Relaxed surfaces of SiCOH2 (I212121)

Miller indices refer to the conventional cell with roughly a = 4.8 Å, b = 5.1 Å, c = 8.0 Å. A slab's termination, or an adsorbate's site, needn't be the most stable one. Unless it was free, the lattice is the bulk crystal's, which may come from another functional.

A (011) slab (12 C, 24 H, 12 O and 12 Si atoms), relaxed in r2SCAN+rVV10 with the first 26 atoms held:
60
Lattice="5.2724 0 0 1.2197 8.3093 0 0 0 26.7295" pbc="T T F"
H 3.908 2.808 11.197
H 1.881 6.962 11.197
O 1.065 1.805 11.459
Si 1.619 3.361 11.503
O 4.311 5.96 11.459
Si 4.865 7.516 11.503
C 3.387 3.299 12.029
C 1.361 7.454 12.029
O 2.748 0.054 12.6
Si 1.181 0.576 12.556
O 0.721 4.209 12.6
Si 4.427 4.731 12.556
H 3.454 2.586 12.862
H 1.427 6.741 12.862
H 4.886 1.481 14.093
H 2.859 5.636 14.093
C 0.684 1.258 14.198
C 3.93 5.412 14.198
H 1.166 2.239 14.302
H 4.413 6.393 14.302
H 1.177 4.048 15.533
H 4.423 8.202 15.533
Si 0.914 0.446 15.84
O 3.607 3.045 15.795
Si 4.16 4.601 15.84
O 1.581 7.2 15.795
H 1.409 1.443 7.017
O 3.811 0.654 7.134
H 4.632 5.462 7.07
Si 4.402 2.168 7.203
O 1.746 4.722 7.165
C 4.121 6.302 7.532
Si 2.439 6.13 7.558
C 0.894 2.036 7.777
O 1.43 7.214 8.152
Si 5.091 7.658 8.157
O 3.501 3.047 8.262
Si 1.911 3.479 8.262
H 0.83 1.398 8.672
H 2.339 0.211 9.746
H 5.652 4.529 9.75
C 3.415 0.005 9.836
H 3.871 0.998 9.947
C 1.423 4.205 9.873
H 2.01 5.126 10.024
C 2.682 0.387 16.362
C 5.928 4.545 16.362
O 5.289 1.301 16.914
Si 3.724 1.819 16.895
O 3.262 5.44 16.924
Si 1.705 5.98 16.906
H 0.722 3.824 17.188
H 3.961 7.975 17.189
C 3.306 2.418 18.595
C 1.323 6.584 18.575
H 2.252 2.694 18.664
H 5.703 7.154 18.809
H 3.901 3.291 18.872
H 3.495 1.632 19.33
H 1.942 6.347 19.433

A (011) slab (6 C, 12 H, 6 O and 6 Si atoms), relaxed in r2SCAN+rVV10 with the first 10 atoms held:
30
Lattice="4.6225 0 0 2.3112 4.7388 0 0 0 25.4987" pbc="T T F"
H 3.122 0.302 11.197
C 3.792 1.166 11.301
H 3.122 2.03 11.406
H 1.501 2.832 12.637
Si 4.622 1.017 12.943
O 3.467 4.577 12.899
C 5.453 2.58 13.469
O 3.467 0.583 14.04
Si 4.622 4.142 13.996
H 1.501 2.327 14.302
H 1.776 2.318 6.129
H 5.779 3.98 6.561
C 1.672 3.083 6.89
H 3.939 4.659 8.489
O 3.436 1.689 8.574
Si 2.32 2.904 8.581
C 3.142 4.439 9.208
Si 4.615 1.287 9.641
O 5.753 2.481 9.654
H 3.668 4.154 10.131
H 3.12 3.129 15.53
C 3.79 3.993 15.644
H 0.805 0.117 15.746
H 3.719 0.985 16.902
O 5.734 2.641 17.288
Si 4.604 3.851 17.29
C 3.149 0.668 17.79
Si 2.301 2.232 18.355
O 3.437 3.421 18.374
H 3.897 0.45 18.559

A (101) slab (12 C, 24 H, 12 O and 12 Si atoms), relaxed in r2SCAN+rVV10 with the first 22 atoms held:
60
Lattice="5.2724 0 0 -0.1886 9.0205 0 0 0 25.7038" pbc="T T F"
O 4.723 2.578 10.855
O 1.992 7.088 10.855
H 1.891 4.235 11.22
H 4.433 8.745 11.22
H 0.902 0.134 11.891
H 3.444 4.644 11.891
C 5.104 0.095 12.134
C 2.374 4.605 12.134
Si 4.607 1.861 12.338
Si 1.876 6.371 12.338
O 3.04 1.961 12.852
O 0.31 6.472 12.852
Si 2.143 3.249 13.366
Si 4.685 7.76 13.366
C 0.375 2.76 13.57
C 2.917 7.271 13.57
H 5.126 3.696 13.813
H 2.396 8.206 13.813
H 0.308 2.156 14.484
H 2.85 6.666 14.484
O 2.696 3.72 14.849
O -0.034 8.23 14.849
O 1.493 1.829 7.247
H 1.062 7.641 7.184
H 3.281 2.915 7.47
H 5.126 3.043 7.63
H 2.665 8.002 7.782
C 4.137 3.224 8.109
C 1.605 7.981 8.075
Si 1.356 0.783 8.394
Si 3.879 4.845 8.759
O 2.378 5.368 8.846
O 5.048 0.668 8.994
Si 1.45 6.675 9.344
Si 4.093 1.89 9.458
C 5.025 5.932 9.675
C 2.411 1.297 9.86
H 4.409 6.748 10.069
H 1.883 2.129 10.337
H -0.051 5.272 10.539
H 2.5 0.51 10.615
H 1.987 0.763 15.098
H 4.807 5.511 15.131
H 3.717 0.97 15.31
H 1.209 5.645 15.641
C 2.752 1.059 15.821
C 0.179 5.708 16.007
Si 2.543 2.808 16.231
Si 5.081 7.546 16.373
O 1.01 3.078 16.823
O 3.516 7.606 16.802
Si 5.14 4.171 16.899
Si 2.641 8.959 17.347
C 3.626 3.537 17.574
C 0.917 8.28 17.64
H 0.496 0.067 18.078
H 3.052 4.32 18.077
H 3.766 2.606 18.201
O 3.53 0.762 18.475
H 0.986 7.54 18.45
